Relaxed crystal structures

Ba2BiPuO6 (C2/m), relaxed in r2SCAN:
{"group": "C2/m", "cell": {"a": 10.719, "b": 6.192, "c": 6.258, "beta": 125.48}, "sites": [["Ba", "4i", 0.2498, 0, 0.7407], ["Bi", "2a", 0, 0, 0], ["Pu", "2d", 0, 0.5, 0.5], ["O", "4i", 0.2618, 0, 0.1814], ["O", "8j", 0.0454, 0.2589, 0.3068]]}

LiBiO3 (C2/m), relaxed in r2SCAN:
{"group": "C2/m", "cell": {"a": 5.59, "b": 9.518, "c": 5.281, "beta": 113.94}, "sites": [["Li", "4i", 0.6485, 0, 0.3466], ["Bi", "4g", 0, 0.1691, 0], ["O", "4i", 0.23, 0, 0.2453], ["O", "8j", 0.2658, 0.3259, 0.2277]]}

KLiBi2O6 (R3), relaxed in r2SCAN:
{"group": "R3", "cell": {"a": 5.568, "c": 19.041}, "sites": [["K", "3a", 0, 0, 0.36], ["Li", "3a", 0, 0, 0.5688], ["Bi", "3a", 0, 0, 0.1724], ["Bi", "3a", 0, 0, 0.8454], ["O", "9b", 0.3268, 0.0185, 0.2372], ["O", "9b", 0.6724, 0.9647, 0.7831]]}

RbLiBi2O6 (R3), relaxed in r2SCAN:
{"group": "R3", "cell": {"a": 5.577, "c": 20.255}, "sites": [["Rb", "3a", 0, 0, 0.36], ["Li", "3a", 0, 0, 0.5596], ["Bi", "3a", 0, 0, 0.1758], ["Bi", "3a", 0, 0, 0.847], ["O", "9b", 0.3285, 0.018, 0.2355], ["O", "9b", 0.6709, 0.9655, 0.7893]]}

RbKBi2O6 (R3), relaxed in r2SCAN:
{"group": "R3", "cell": {"a": 5.715, "c": 18.83}, "sites": [["K", "3a", 0, 0, 0.362], ["Rb", "3a", 0, 0, 0.6412], ["Bi", "3a", 0, 0, 0.1644], ["Bi", "3a", 0, 0, 0.8386], ["O", "9b", 0.3259, 0.074, 0.2336], ["O", "9b", 0.6734, 0.9424, 0.7707]]}

RbKBi2O6 (R-3), relaxed in r2SCAN:
{"group": "R-3", "cell": {"a": 5.714, "c": 37.629}, "sites": [["Rb", "6c", 0, 0, 0.1806], ["K", "6c", 0, 0, 0.3203], ["Bi", "6c", 0, 0, 0.0789], ["Bi", "6c", 0, 0, 0.4161], ["O", "18f", 0.6738, 0.9319, 0.1133], ["O", "18f", 0.3258, 0.0621, 0.3819]]}

RbKBi2O6 (C2), relaxed in r2SCAN:
{"group": "C2", "cell": {"a": 5.582, "b": 10.124, "c": 6.595, "beta": 100.98}, "sites": [["K", "2b", 0, 0.333, 0.5], ["Rb", "2b", 0, 0.63, 0.5], ["Bi", "2a", 0, 0.1581, 0], ["Bi", "2a", 0, 0.8336, 0], ["O", "4c", 0.1571, -0.0049, 0.185], ["O", "4c", 0.2385, 0.2944, 0.1884], ["O", "4c", 0.2403, 0.6977, 0.1877]]}
